Relaxed structures from a DFT study of BiMe3 adsorbed on hydroxylated α-Al2O3(0001), with 15.3 bridging OH per nm²

They can include metastable forms and reference structures, such as a clean host or a free molecule. Learned potentials proposed many of the starting structures, and made any amorphous part.

The free adsorbate (BiC3H9), relaxed in r2SCAN+rVV10:
13
BiC3H9
Bi -0.425 0.345 -1.169
C -1.742 -0.602 0.41
H -1.137 -0.803 1.292
H -2.16 -1.532 0.027
H -2.553 0.079 0.664
C 0.472 1.801 0.315
H -0.262 2.565 0.564
H 1.351 2.272 -0.123
H 0.754 1.252 1.212
C 1.229 -1.165 -0.838
H 1.389 -1.275 0.233
H 0.94 -2.122 -1.27
H 2.142 -0.815 -1.315

A slab (Al49BiC3H30O84), relaxed in r2SCAN+rVV10 with the first 35 atoms held:
167
Lattice="12.5758 0 0 -6.2879 10.891 0 0 0 28" pbc="T T F"
Al 0.001 0 5
Al 8.085 1.556 5
Al 3.594 3.112 5
Al -0.897 4.668 5
Al 7.187 6.224 5
Al 2.696 7.78 5
Al -1.796 9.335 5
O 11.002 0.59 5.137
O 1.299 1.069 5.137
O 3.871 1.453 5.137
O 6.511 2.146 5.137
O 9.383 2.625 5.137
O -0.621 3.009 5.137
O 2.019 3.702 5.137
O 4.892 4.181 5.137
O 7.464 4.565 5.137
O -2.472 5.258 5.137
O 0.401 5.737 5.137
O 2.972 6.121 5.137
O 5.612 6.814 5.137
O -4.091 7.293 5.137
O -1.519 7.677 5.137
O 1.121 8.369 5.137
O 3.994 8.848 5.137
O 6.565 9.233 5.137
O -3.37 9.925 5.137
O -0.498 10.404 5.137
O 2.074 10.789 5.137
Al 5.391 1.038 6.002
Al 0.899 2.594 6.002
Al 8.984 4.149 6.002
Al 4.492 5.705 6.002
Al 0.001 7.261 6.002
Al -4.49 8.817 6.002
Al 3.594 10.373 6.002
Al 2.695 0.519 6.281
Al 10.78 2.075 6.281
Al 6.289 3.631 6.281
Al 1.797 5.187 6.281
Al -2.694 6.742 6.281
Al 5.39 8.298 6.281
Al 0.899 9.854 6.28
O 4.275 0.066 7.28
O 6.789 0.559 7.278
O 9.598 0.933 7.279
O -0.216 1.621 7.281
O 2.297 2.115 7.278
O 5.106 2.488 7.28
O 7.868 3.177 7.281
O 10.382 3.671 7.278
O 0.615 4.045 7.279
O 3.377 4.732 7.281
O 5.89 5.226 7.278
O 8.699 5.6 7.279
O -1.114 6.288 7.28
O 1.399 6.782 7.278
O 4.208 7.156 7.279
O 6.97 7.844 7.28
O -3.092 8.338 7.277
O -0.283 8.712 7.278
O 2.479 9.4 7.28
O 4.992 9.894 7.278
O -4.774 10.268 7.279
Al -1.796 9.334 8.148
Al 8.086 1.554 8.152
Al 3.594 3.11 8.152
Al -0.897 4.666 8.152
Al 7.187 6.222 8.152
Al 2.697 7.778 8.151
Al -6.287 10.889 8.151
Al 5.387 1.038 8.611
Al 0.896 2.594 8.612
Al 8.98 4.149 8.612
Al 4.489 5.705 8.612
Al -0.001 7.26 8.611
Al -4.495 8.818 8.612
Al 3.592 10.373 8.611
O 8.361 0.12 9.463
O 11.185 0.478 9.468
O 1.111 0.963 9.466
O 3.868 1.674 9.465
O 6.694 2.031 9.47
O 9.197 2.52 9.467
O -0.623 3.233 9.464
O 2.203 3.588 9.469
O 4.705 4.074 9.466
O 7.461 4.788 9.464
O -2.289 5.145 9.468
O 0.214 5.632 9.467
O 2.97 6.343 9.464
O 5.796 6.7 9.468
O 8.298 7.188 9.466
O -1.522 7.899 9.46
O 1.307 8.256 9.465
O 3.807 8.743 9.466
O 6.562 9.455 9.461
O -3.185 9.812 9.467
O -0.683 10.3 9.465
Al 2.693 0.516 10.387
Al 10.781 2.073 10.388
Al 6.289 3.629 10.389
Al 1.798 5.184 10.389
Al -2.695 6.74 10.384
Al 5.391 8.296 10.387
Al 0.902 9.852 10.383
Al 12.553 0.019 10.723
Al 8.063 1.576 10.724
Al 3.572 3.13 10.724
Al -0.921 4.688 10.723
Al 7.163 6.243 10.724
Al 2.674 7.798 10.722
Al -1.813 9.351 10.715
O 6.944 0.439 11.618
H 4.826 0.604 11.631
O 9.604 1.099 11.569
O -0.423 1.541 11.628
O 2.445 1.997 11.608
O 5.114 2.653 11.565
O 7.661 3.097 11.629
O -2.045 3.556 11.611
O 0.62 4.212 11.57
O 3.17 4.651 11.63
O 6.039 5.11 11.61
O 8.707 5.769 11.567
O -1.321 6.212 11.629
O 1.547 6.667 11.61
H -0.564 6.824 11.641
O 4.215 7.321 11.568
O 6.763 7.764 11.628
O -2.942 8.226 11.608
H 7.515 8.381 11.648
O -0.271 8.877 11.555
O 2.274 9.32 11.628
O 5.141 9.777 11.611
H 3.031 9.931 11.648
O -4.767 10.432 11.559
O -2.21 10.873 11.627
H 0.332 2.154 11.651
H 8.415 3.711 11.652
H 3.923 5.266 11.653
H 7.365 0.132 12.425
H 2.814 1.721 12.45
H -1.65 3.27 12.438
H 6.425 4.823 12.44
H 1.936 6.387 12.441
H -2.548 7.927 12.431
H 5.534 9.495 12.44
H 9.772 1.357 12.475
H 5.28 2.893 12.476
H 0.787 4.471 12.475
H 8.873 6.021 12.475
H 4.383 7.578 12.474
H -0.095 9.098 12.469
H -4.599 10.639 12.48
H 5.551 1.078 13.762
H -1.203 8.017 14.03
C 4.98 1.161 14.685
H 4.435 2.106 14.706
H -0.155 9.271 14.747
C -1.116 8.761 14.822
Bi -2.771 10.326 14.775
H 5.638 1.101 15.552
H -1.176 8.259 15.787
C -2.828 10.392 17.048
H 2.935 0.397 17.377
H -3.348 9.512 17.427
H -1.807 10.406 17.427

A slab (Al49BiC3H30O84), relaxed in r2SCAN+rVV10 with the first 35 atoms held:
167
Lattice="12.5758 0 0 -6.2879 10.891 0 0 0 28" pbc="T T F"
Al 0.001 0 5
Al 8.085 1.556 5
Al 3.594 3.112 5
Al -0.897 4.668 5
Al 7.187 6.224 5
Al 2.696 7.78 5
Al -1.796 9.335 5
O 11.002 0.59 5.137
O 1.299 1.069 5.137
O 3.871 1.453 5.137
O 6.511 2.146 5.137
O 9.383 2.625 5.137
O -0.621 3.009 5.137
O 2.019 3.702 5.137
O 4.892 4.181 5.137
O 7.464 4.565 5.137
O -2.472 5.258 5.137
O 0.401 5.737 5.137
O 2.972 6.121 5.137
O 5.612 6.814 5.137
O -4.091 7.293 5.137
O -1.519 7.677 5.137
O 1.121 8.369 5.137
O 3.994 8.848 5.137
O 6.565 9.233 5.137
O -3.37 9.925 5.137
O -0.498 10.404 5.137
O 2.074 10.789 5.137
Al 5.391 1.038 6.002
Al 0.899 2.594 6.002
Al 8.984 4.149 6.002
Al 4.492 5.705 6.002
Al 0.001 7.261 6.002
Al -4.49 8.817 6.002
Al 3.594 10.373 6.002
Al 2.696 0.519 6.281
Al 10.78 2.075 6.281
Al 6.289 3.631 6.281
Al 1.797 5.187 6.281
Al -2.694 6.743 6.281
Al 5.39 8.298 6.281
Al 0.899 9.854 6.28
O 4.276 0.065 7.28
O 6.789 0.558 7.277
O 9.598 0.933 7.279
O -0.216 1.621 7.281
O 2.297 2.115 7.278
O 5.107 2.489 7.278
O 7.869 3.177 7.28
O 10.382 3.671 7.277
O 0.615 4.045 7.279
O 3.376 4.733 7.281
O 5.89 5.227 7.278
O 8.699 5.601 7.279
O -1.115 6.289 7.28
O 1.399 6.783 7.278
O 4.208 7.156 7.28
O 6.97 7.845 7.281
O -3.092 8.338 7.278
O -0.283 8.712 7.279
O 2.479 9.4 7.281
O 4.992 9.894 7.279
O -4.775 10.268 7.279
Al -0.897 4.667 8.149
Al 8.086 1.554 8.15
Al 3.595 3.11 8.151
Al 7.187 6.222 8.152
Al 2.696 7.778 8.152
Al -1.795 9.334 8.151
Al -6.287 10.89 8.151
Al 5.388 1.038 8.611
Al 0.896 2.595 8.611
Al 8.98 4.15 8.611
Al 4.488 5.706 8.612
Al -0.003 7.262 8.611
Al -4.494 8.817 8.612
Al 3.591 10.373 8.612
O 8.361 0.12 9.464
O 11.186 0.478 9.47
O 1.112 0.966 9.467
O 3.868 1.676 9.46
O 6.698 2.033 9.463
O 9.198 2.52 9.465
O -0.623 3.232 9.463
O 2.202 3.588 9.472
O 4.705 4.076 9.465
O 7.462 4.788 9.463
O -2.289 5.146 9.466
O 0.213 5.632 9.463
O 2.97 6.343 9.466
O 5.795 6.7 9.47
O 8.297 7.188 9.467
O -1.521 7.901 9.463
O 1.305 8.257 9.469
O 3.807 8.743 9.468
O 6.563 9.456 9.463
O -3.186 9.813 9.467
O -0.684 10.3 9.467
Al 2.696 0.518 10.383
Al 10.78 2.073 10.386
Al 6.291 3.628 10.384
Al 1.795 5.184 10.388
Al -2.695 6.742 10.387
Al 5.392 8.297 10.388
Al 0.9 9.852 10.387
Al 12.557 0.02 10.723
Al 8.063 1.575 10.721
Al 3.577 3.131 10.722
Al -0.923 4.689 10.717
Al 7.163 6.242 10.725
Al 2.673 7.798 10.724
Al -1.819 9.356 10.723
O 6.939 0.443 11.61
H 4.828 0.6 11.64
O 9.605 1.099 11.569
O -0.419 1.545 11.629
O 2.458 2.001 11.619
H 0.329 2.167 11.64
O 5.122 2.648 11.55
O 7.664 3.097 11.626
O -2.046 3.555 11.608
H 8.418 3.71 11.648
O 0.615 4.216 11.569
O 3.173 4.654 11.629
O 6.04 5.107 11.613
H 3.923 5.273 11.644
O 8.706 5.767 11.567
O -1.322 6.209 11.626
O 1.546 6.666 11.61
H -0.569 6.824 11.648
O 4.215 7.323 11.571
O 6.764 7.765 11.629
O -2.944 8.224 11.61
H 7.518 8.379 11.649
O -0.277 8.879 11.568
O 2.272 9.32 11.63
O 5.145 9.78 11.614
O -4.764 10.437 11.563
O -2.216 10.88 11.629
H 3.025 9.935 11.652
H 7.335 0.159 12.437
H 2.875 1.672 12.419
H -1.65 3.277 12.437
H 6.439 4.81 12.435
H 1.924 6.383 12.446
H -2.551 7.939 12.438
H 5.545 9.494 12.439
H 9.767 1.365 12.473
H 5.302 2.864 12.465
H 0.746 4.513 12.472
H 8.874 6.02 12.474
H 4.381 7.587 12.475
H -0.109 9.135 12.474
H -4.595 10.674 12.476
H 0.788 1.158 13.844
H 4.478 4.079 13.931
H 4.44 2.345 14.4
H 2.43 0.762 14.468
C 1.495 1.291 14.663
C 4.169 3.361 14.69
Bi 1.915 3.514 14.89
H 1.065 0.929 15.596
H 4.624 3.6 15.65
C 2.017 3.348 17.15
H 2.655 2.504 17.408
H 1.016 3.191 17.55
H 2.433 4.265 17.564

A slab (Al49BiC3H30O84), relaxed in r2SCAN+rVV10 with the first 35 atoms held:
167
Lattice="12.5758 0 0 -6.2879 10.891 0 0 0 28" pbc="T T F"
Al 0.001 0 5
Al 8.085 1.556 5
Al 3.594 3.112 5
Al -0.897 4.668 5
Al 7.187 6.224 5
Al 2.696 7.78 5
Al -1.796 9.335 5
O 11.002 0.59 5.137
O 1.299 1.069 5.137
O 3.871 1.453 5.137
O 6.511 2.146 5.137
O 9.383 2.625 5.137
O -0.621 3.009 5.137
O 2.019 3.702 5.137
O 4.892 4.181 5.137
O 7.464 4.565 5.137
O -2.472 5.258 5.137
O 0.401 5.737 5.137
O 2.972 6.121 5.137
O 5.612 6.814 5.137
O -4.091 7.293 5.137
O -1.519 7.677 5.137
O 1.121 8.369 5.137
O 3.994 8.848 5.137
O 6.565 9.233 5.137
O -3.37 9.925 5.137
O -0.498 10.404 5.137
O 2.074 10.789 5.137
Al 5.391 1.038 6.002
Al 0.899 2.594 6.002
Al 8.984 4.149 6.002
Al 4.492 5.705 6.002
Al 0.001 7.261 6.002
Al -4.49 8.817 6.002
Al 3.594 10.373 6.002
Al 2.696 0.519 6.281
Al 10.78 2.075 6.281
Al 6.289 3.631 6.281
Al 1.797 5.187 6.281
Al -2.694 6.743 6.28
Al 5.39 8.299 6.281
Al 0.899 9.854 6.28
O 4.275 0.065 7.281
O 6.789 0.559 7.278
O 9.598 0.933 7.279
O -0.216 1.621 7.281
O 2.297 2.115 7.279
O 5.106 2.489 7.279
O 7.868 3.178 7.281
O 10.382 3.671 7.278
O 0.615 4.044 7.279
O 3.377 4.733 7.281
O 5.891 5.227 7.278
O 8.7 5.601 7.279
O -1.114 6.288 7.28
O 1.399 6.782 7.278
O 4.208 7.156 7.279
O 6.97 7.845 7.281
O -3.092 8.339 7.278
O -0.283 8.712 7.278
O 2.478 9.401 7.279
O 4.992 9.894 7.278
O -4.775 10.268 7.28
Al 7.187 6.223 8.149
Al 2.696 7.778 8.15
Al 0 -0.001 8.152
Al 8.086 1.554 8.151
Al 3.595 3.11 8.152
Al -0.896 4.666 8.15
Al -1.794 9.334 8.15
Al 5.387 1.039 8.612
Al 0.896 2.593 8.612
Al 8.981 4.149 8.611
Al 4.489 5.706 8.612
Al -0.001 7.261 8.61
Al -4.495 8.819 8.611
Al 3.59 10.374 8.611
O 8.36 0.122 9.463
O 11.186 0.479 9.466
O 1.112 0.963 9.468
O 3.868 1.676 9.464
O 6.694 2.035 9.467
O 9.197 2.521 9.466
O -0.623 3.231 9.464
O 2.203 3.589 9.469
O 4.705 4.076 9.466
O 7.463 4.789 9.464
O -2.287 5.145 9.466
O 0.214 5.631 9.466
O 2.969 6.343 9.462
O 5.797 6.702 9.469
O 8.299 7.189 9.466
O -1.52 7.9 9.461
O 1.304 8.258 9.466
O 3.805 8.743 9.462
O 6.563 9.454 9.467
O -3.188 9.812 9.47
O -0.685 10.3 9.465
Al 2.697 0.517 10.389
Al 10.78 2.072 10.388
Al 6.288 3.63 10.387
Al 1.798 5.185 10.387
Al -2.69 6.741 10.379
Al 5.385 8.295 10.388
Al 0.9 9.854 10.387
Al 12.554 0.019 10.723
Al 8.062 1.578 10.722
Al 3.571 3.132 10.724
Al -0.919 4.686 10.722
Al 7.168 6.241 10.719
Al 2.67 7.799 10.72
Al -1.817 9.357 10.721
O 6.937 0.444 11.609
H 4.822 0.6 11.65
O 9.602 1.102 11.569
O -0.423 1.539 11.63
O 2.447 1.997 11.612
O 5.113 2.656 11.568
O 7.66 3.099 11.628
O -2.045 3.555 11.609
O 0.622 4.21 11.568
O 3.17 4.654 11.63
O 6.038 5.115 11.607
O 8.711 5.77 11.567
O -1.318 6.209 11.626
O 1.546 6.666 11.609
H -0.561 6.819 11.646
O 4.21 7.327 11.567
O 6.77 7.764 11.629
O -2.931 8.217 11.617
H 7.514 8.392 11.632
O -0.276 8.879 11.567
O 2.271 9.322 11.625
O 5.13 9.781 11.597
H 3.026 9.935 11.645
O -4.769 10.431 11.572
O -2.219 10.876 11.628
H 0.329 2.155 11.652
H 8.413 3.713 11.655
H 3.923 5.269 11.651
H 7.331 0.16 12.437
H 2.844 1.711 12.438
H -1.654 3.273 12.439
H 6.419 4.828 12.44
H 1.943 6.386 12.437
H -2.497 7.918 12.42
H 9.765 1.364 12.475
H 5.289 2.904 12.475
H 0.789 4.469 12.473
H 8.893 6.057 12.461
H 4.356 7.597 12.477
H -0.109 9.137 12.473
H 5.461 9.516 12.458
H -4.609 10.698 12.477
H -4.172 8.738 13.75
H 7.627 5.399 14.041
Bi 6.042 7.628 14.801
C -4.536 8.684 14.774
H 6.169 4.809 14.876
C 6.96 5.559 14.886
H -4.665 9.688 15.18
H -3.84 8.128 15.401
H 7.526 5.479 15.813
C 5.919 7.743 17.067
H 5.172 7.037 17.43
H 5.638 8.751 17.368
H 6.893 7.494 17.486

A slab (Al49BiC3H30O84), relaxed in r2SCAN+rVV10 with the first 35 atoms held:
167
Lattice="12.5758 0 0 -6.2879 10.891 0 0 0 28" pbc="T T F"
Al 0.001 0 5
Al 8.085 1.556 5
Al 3.594 3.112 5
Al -0.897 4.668 5
Al 7.187 6.224 5
Al 2.696 7.78 5
Al -1.796 9.335 5
O 11.002 0.59 5.137
O 1.299 1.069 5.137
O 3.871 1.453 5.137
O 6.511 2.146 5.137
O 9.383 2.625 5.137
O -0.621 3.009 5.137
O 2.019 3.702 5.137
O 4.892 4.181 5.137
O 7.464 4.565 5.137
O -2.472 5.258 5.137
O 0.401 5.737 5.137
O 2.972 6.121 5.137
O 5.612 6.814 5.137
O -4.091 7.293 5.137
O -1.519 7.677 5.137
O 1.121 8.369 5.137
O 3.994 8.848 5.137
O 6.565 9.233 5.137
O -3.37 9.925 5.137
O -0.498 10.404 5.137
O 2.074 10.789 5.137
Al 5.391 1.038 6.002
Al 0.899 2.594 6.002
Al 8.984 4.149 6.002
Al 4.492 5.705 6.002
Al 0.001 7.261 6.002
Al -4.49 8.817 6.002
Al 3.594 10.373 6.002
Al 2.696 0.519 6.281
Al 10.78 2.075 6.281
Al 6.289 3.631 6.281
Al 1.797 5.187 6.281
Al -2.694 6.742 6.281
Al 5.391 8.298 6.281
Al 0.899 9.854 6.28
O 4.275 0.065 7.281
O 6.789 0.559 7.278
O 9.598 0.933 7.279
O -0.216 1.621 7.281
O 2.297 2.115 7.277
O 5.106 2.489 7.279
O 7.868 3.177 7.281
O 10.382 3.671 7.279
O 0.614 4.045 7.279
O 3.377 4.733 7.279
O 5.891 5.227 7.278
O 8.699 5.601 7.28
O -1.115 6.289 7.28
O 1.399 6.782 7.278
O 4.208 7.156 7.279
O 6.97 7.845 7.281
O -3.093 8.338 7.278
O -0.283 8.712 7.279
O 2.479 9.401 7.28
O 4.992 9.894 7.278
O -4.774 10.268 7.279
Al 3.594 3.111 8.149
Al 8.086 1.554 8.152
Al -0.897 4.667 8.151
Al 7.188 6.222 8.152
Al 2.696 7.778 8.15
Al -1.796 9.333 8.151
Al -6.286 10.89 8.151
Al 5.386 1.038 8.611
Al 0.896 2.594 8.611
Al 8.98 4.15 8.612
Al 4.489 5.706 8.611
Al -0.002 7.262 8.611
Al -4.494 8.818 8.613
Al 3.591 10.373 8.611
O 8.361 0.12 9.464
O 11.185 0.478 9.468
O 1.111 0.964 9.465
O 3.866 1.676 9.461
O 6.694 2.032 9.469
O 9.196 2.52 9.467
O -0.623 3.233 9.464
O 2.202 3.591 9.466
O 4.704 4.077 9.463
O 7.461 4.788 9.466
O -2.289 5.146 9.469
O 0.214 5.633 9.467
O 2.971 6.343 9.464
O 5.796 6.701 9.469
O 8.298 7.189 9.468
O -1.523 7.899 9.461
O 1.308 8.256 9.464
O 3.808 8.744 9.466
O 6.563 9.456 9.464
O -3.187 9.812 9.472
O -0.683 10.298 9.465
Al 2.693 0.517 10.389
Al 10.78 2.074 10.386
Al 6.288 3.628 10.387
Al 1.798 5.185 10.386
Al -2.694 6.742 10.387
Al 5.392 8.297 10.387
Al 0.902 9.851 10.383
Al 12.553 0.02 10.721
Al 8.062 1.575 10.725
Al 3.57 3.131 10.718
Al -0.922 4.688 10.722
Al 7.163 6.242 10.725
Al 2.675 7.799 10.721
Al -1.812 9.354 10.722
O 6.94 0.44 11.613
H 4.826 0.617 11.627
O 9.605 1.099 11.569
O -0.423 1.542 11.628
O 2.439 2.003 11.601
H 0.332 2.155 11.646
O 5.111 2.655 11.559
O 7.66 3.095 11.631
O -2.045 3.555 11.612
O 0.62 4.214 11.57
O 3.171 4.651 11.63
O 6.038 5.109 11.611
O 8.706 5.769 11.57
O -1.32 6.211 11.629
O 1.551 6.666 11.613
H -0.567 6.826 11.641
O 4.215 7.322 11.568
O 6.764 7.765 11.631
O -2.936 8.227 11.617
O -0.268 8.869 11.551
O 2.274 9.32 11.628
O 5.142 9.778 11.611
H 3.028 9.934 11.65
O -4.772 10.44 11.574
O -2.208 10.883 11.622
H 8.413 3.711 11.654
H 3.926 5.264 11.65
H 7.516 8.381 11.654
H 7.335 0.132 12.432
H -1.642 3.266 12.434
H 6.42 4.818 12.442
H 1.958 6.378 12.433
H -2.532 7.935 12.437
H 5.543 9.493 12.435
H 9.772 1.359 12.473
H 2.792 1.738 12.452
H 5.262 2.92 12.467
H 0.781 4.489 12.472
H 8.871 6.031 12.475
H 4.382 7.585 12.473
H -0.068 9.056 12.469
H -4.636 10.713 12.483
H 3.171 0.116 13.773
H -0.776 10.376 13.771
H 5.976 2.056 14.111
H 4.456 2.938 14.48
C 2.772 0.344 14.763
H 2.174 1.256 14.757
C -0.514 10.092 14.79
C 5.321 2.423 14.901
H -0.81 9.063 14.991
H 0.554 10.212 14.969
H -4.119 10.405 15.13
H 5.869 3.105 15.549
Bi 4.589 0.629 16.09
